Relaxed structures: PbMn2O6

In PbMn2O6, one Mn atom in 6 was replaced by Al or V. All runs used one cell of 27 atoms, in which the atoms and the lattice relaxed.

PbMn2O6 (P-31m), spin-polarized, not the ground state, relaxed in r2SCAN (VASP):
{"group": "P-31m", "cell": {"a": 4.933, "c": 4.59}, "sites": [["Mn", "2d", "1/3", "2/3", 0.5], ["O", "6k", 0, 0.3654, 0.2748], ["Pb", "1a", 0, 0, 0]]}

Al substituting for Mn in PbMn2O6 (P-31m), 1 in 6, spin-polarized, not the ground state, relaxed in PBEsol (our DFT code):
{"group": "R32", "cell": {"a": 8.516, "c": 13.741}, "sites": [["Al", "3b", 0, 0, 0.5], ["Mn", "6c", 0, 0, 0.168], ["Mn", "9e", 0, 0.3301, 0.5], ["O", "18f", 0.0852, 0.2098, 0.2425], ["O", "18f", 0.0859, 0.2088, 0.9069], ["O", "18f", 0.0905, 0.2136, 0.574], ["Pb", "9d", 0, 0.6694, 0]]}

Al substituting for Mn in PbMn2O6 (P-31m), 1 in 6, spin-polarized, not the ground state, relaxed in r2SCAN (VASP):
{"group": "R32", "cell": {"a": 8.536, "c": 13.701}, "sites": [["Al", "3a", 0, 0, 0], ["Mn", "6c", 0, 0, 0.3318], ["Mn", "9d", 0, 0.3302, 0], ["O", "18f", 0.0881, 0.2115, 0.7433], ["O", "18f", 0.0883, 0.2102, 0.4074], ["O", "18f", 0.0929, 0.2132, 0.0741], ["Pb", "9e", 0, 0.6697, 0.5]]}

V substituting for Mn in PbMn2O6 (P-31m), 1 in 6, spin-polarized, not the ground state, relaxed in PBEsol (our DFT code):
{"group": "R32", "cell": {"a": 8.535, "c": 14.088}, "sites": [["Mn", "6c", 0, 0, 0.1674], ["Mn", "9e", 0, 0.3361, 0.5], ["O", "18f", 0.0829, 0.2082, 0.5735], ["O", "18f", 0.0839, 0.2088, 0.2406], ["O", "18f", 0.0844, 0.2083, 0.9067], ["Pb", "9d", 0, 0.668, 0], ["V", "3b", 0, 0, 0.5]]}

V substituting for Mn in PbMn2O6 (P-31m), 1 in 6, spin-polarized, not the ground state, relaxed in r2SCAN (VASP):
{"group": "R32", "cell": {"a": 8.562, "c": 13.989}, "sites": [["Mn", "6c", 0, 0, 0.1671], ["Mn", "9e", 0, 0.3362, 0.5], ["O", "18f", 0.086, 0.2088, 0.574], ["O", "18f", 0.0882, 0.211, 0.2409], ["O", "18f", 0.0882, 0.2105, 0.9076], ["Pb", "9d", 0, 0.6675, 0], ["V", "3b", 0, 0, 0.5]]}
